Tetragonal Tl2SrSnTe4 from first principles

This crystal was built from Rb2SrSnTe4 (I-42m; itself a constructed crystal) by replacing Rb by Tl.

We optimised the atoms and lattice with plane-wave HSE06 in our DFT code, keeping the symmetry. We then ran MS2 (GPAW) on the result. For comparison we relaxed it with r2SCAN (our DFT code) and the machine-learned potential PET-MAD-S 1.6.

Computing times, on virtual CPUs of a shared Intel Xeon server
Method | k-points | One run
HSE06 (our DFT code) | 3×3×3 | 1.8 min on 2 CPUs
r2SCAN (our DFT code) | 4×4×4 | 2 min on 1 CPU
MS2 (GPAW) | 4×4×4 | not given
MS1 (VASP) | 4×4×4 | not given
HSE12s (our DFT code) | 3×3×3 | 1.8 min on 2 CPUs
PET-MAD-S 1.6 | n/a | under 1 s on 1 CPU
One run is the wall time to compute the 8-atom cell from scratch, at fixed geometry with those k-points, plus any analysis of its bands, orbitals and charges, which differs between methods. Semilocal runs correct the energies, forces and stresses of HSE06 (our DFT code) and HSE12s (our DFT code) for a coarse k-mesh, and a single run's time leaves them out.

Spin-orbit coupling is left out of the properties listed below, though the crystal holds Te and Tl.

Tetragonal, I-42m (No. 121), with a = 8.388 Å, c = 8.080 Å
Tl 4c (0, 1/2, 0)
Sr 2a (0, 0, 0)
Sn 2b (0, 0, 1/2)
Te 8i (0.311, 0.311, 0.202)

Sn has 4 Te at 2.78 Å.

Property | HSE06 | r2SCAN | PET-MAD-S 1.6 | MS2
Band gap (eV) | 1.11 | 0.86 | n/a | 0.71
Formation energy (eV/atom) | −0.696 | −0.725 | −0.750 | n/a
Volume per atom (Å³) | 35.54 | 35.54 | 35.87 | n/a
Harmonic-mean hole mass (m_e) | n/a | 0.37 | n/a | n/a
Highest TO phonon at Γ (cm⁻¹) | 180 | 175 | 176 | n/a

In HSE06 the gap is indirect. PBEsol in our DFT code disagrees on the band gap, giving 0.04 eV. Local-orbital rev-vdW-DF2 in the program CP2K disagrees on the band gap, giving 0.23 eV.

At 0 K, HSE06 finds no imaginary vibration at the zone centre, though PET-MAD-S 1.6 finds almost no stiffness against one strain.